Relaxed structures: R-3c Cr2O3(01-12) on Cmc21 Zn2PN3(100)

1 cell of Cr2O3(01-12) on 1 of Zn2PN3(100), with [2-1-10] along [001]; the film is strained by +1.4% and −0.5% in the plane and −1.4% along its normal. The learned potential PET-MAD placed the film on the substrate, for up to three pairs of terminations. DFT then relaxed up to 6 Å on each side of the interface, with the rest of the substrate held and the rest of the film rigid, and the same atoms of each slab alone.

The interface (20 Cr, 24 N, 30 O, 8 P and 16 Zn atoms), relaxed in r2SCAN+rVV10:
98
Lattice="4.9199 0 0 0 5.4378 0 0 0 48" pbc="T T F"
N 1.987 1.644 6.532
N 4.447 3.795 6.533
Zn 0.092 1.952 6.619
Zn 2.554 3.486 6.621
N 4.109 0.652 7.902
P 2.394 0.882 7.883
P 4.854 4.558 7.883
N 1.65 4.788 7.903
N 1.997 1.648 9.261
N 4.457 3.79 9.26
Zn 0.005 1.855 9.484
Zn 2.465 3.583 9.483
Zn 2.457 0.866 11.033
Zn 4.915 4.571 11.034
N 4.45 1.066 11.238
N 1.99 4.371 11.238
P 4.857 1.851 12.581
N 1.639 2.075 12.581
N 4.099 3.363 12.581
P 2.397 3.587 12.581
N 4.45 1.066 13.925
N 1.99 4.371 13.925
Zn 2.459 0.866 14.115
Zn 4.919 4.572 14.115
Zn 4.919 1.853 15.702
Zn 2.459 3.584 15.702
N 1.99 1.653 15.892
N 4.45 3.785 15.892
N 4.099 0.644 17.236
P 2.397 0.868 17.236
P 4.857 4.57 17.236
N 1.639 4.794 17.236
N 1.989 1.661 18.578
N 4.447 3.784 18.583
Zn 0 1.856 18.765
Zn 2.457 3.591 18.785
Zn 2.47 0.872 20.342
Zn 4.918 4.577 20.349
N 4.454 1.068 20.534
N 1.986 4.39 20.564
P 4.879 1.838 21.888
N 1.658 2.072 21.858
N 4.086 3.352 21.88
P 2.384 3.583 21.906
N 4.551 1.036 23.216
N 1.922 4.345 23.266
Zn 4.881 4.506 23.321
Zn 2.473 0.846 23.357
O 2.832 1.975 24.946
O 3.893 4.683 25.005
Cr 4.555 1.135 25.302
Cr 2.194 3.822 25.27
O 1.214 0.002 25.958
O 0.612 2.724 25.956
Cr 2.126 1.587 26.729
Cr 4.628 4.3 26.747
O 3.858 0.706 27.134
O 2.897 3.409 27.121
O 1.385 1.616 28.547
O 0.463 4.336 28.554
Cr 4.604 0.735 28.94
Cr 2.162 3.45 28.936
O 3.67 2.311 29.641
O 3.097 5.029 29.64
Cr 2.146 1.132 30.358
Cr 4.622 3.85 30.357
O 0.43 0.444 30.749
O 1.418 3.162 30.749
O 2.89 1.308 32.136
O 3.878 4.028 32.135
Cr 4.606 0.62 32.527
Cr 2.163 3.339 32.526
O 0.695 2.03 33.229
O 1.153 4.748 33.23
Cr 2.162 0.721 33.931
Cr 4.606 3.441 33.931
O 3.878 0.033 34.322
O 2.89 2.753 34.323
O 1.418 0.899 35.709
O 0.43 3.617 35.71
Cr 4.623 0.21 36.1
Cr 2.146 2.929 36.1
O 3.613 1.619 36.803
O 3.155 4.339 36.803
Cr 2.169 0.43 37.542
Cr 4.598 3.148 37.541
O 1.387 2.38 37.934
O 0.462 5.098 37.934
O 2.928 0.566 39.272
O 3.842 3.285 39.273
Cr 2.112 2.527 39.715
Cr 4.657 5.247 39.715
O 0.658 1.322 40.528
O 1.192 4.039 40.529
Cr 2.306 0.15 41.077
Cr 4.463 2.869 41.078
O 2.904 1.943 41.494
O 3.865 4.663 41.492

The strained slab of R-3c Cr2O3(01-12) alone (20 Cr and 30 O atoms), relaxed in r2SCAN+rVV10:
50
Lattice="4.9199 0 0 0 5.4378 0 0 0 30.24" pbc="T T F"
O 2.926 2.07 6.86
O 3.836 4.789 6.86
Cr 4.5 1.13 7.315
Cr 2.262 3.849 7.314
O 1.21 0.014 7.871
O 0.633 2.733 7.871
Cr 2.128 1.597 8.59
Cr 4.635 4.316 8.59
O 3.837 0.703 9.056
O 2.925 3.422 9.056
O 1.389 1.617 10.439
O 0.453 4.336 10.439
Cr 4.616 0.734 10.845
Cr 2.146 3.453 10.844
O 3.665 2.309 11.54
O 3.097 5.028 11.54
Cr 2.143 1.127 12.254
Cr 4.619 3.845 12.254
O 0.428 0.439 12.646
O 1.415 3.157 12.646
O 2.888 1.303 14.033
O 3.875 4.023 14.032
Cr 4.603 0.615 14.423
Cr 2.16 3.334 14.423
O 0.692 2.025 15.126
O 1.15 4.743 15.127
Cr 2.159 0.716 15.828
Cr 4.603 3.436 15.828
O 3.875 0.028 16.219
O 2.888 2.748 16.219
O 1.415 0.894 17.606
O 0.428 3.612 17.607
Cr 4.62 0.205 17.997
Cr 2.143 2.924 17.997
O 3.61 1.614 18.7
O 3.152 4.334 18.699
Cr 2.167 0.425 19.439
Cr 4.595 3.143 19.438
O 1.384 2.375 19.831
O 0.459 5.093 19.831
O 2.925 0.561 21.169
O 3.839 3.28 21.169
Cr 2.11 2.522 21.611
Cr 4.654 5.242 21.611
O 0.655 1.317 22.425
O 1.19 4.034 22.426
Cr 2.303 0.145 22.974
Cr 4.461 2.864 22.974
O 2.901 1.938 23.391
O 3.863 4.658 23.389
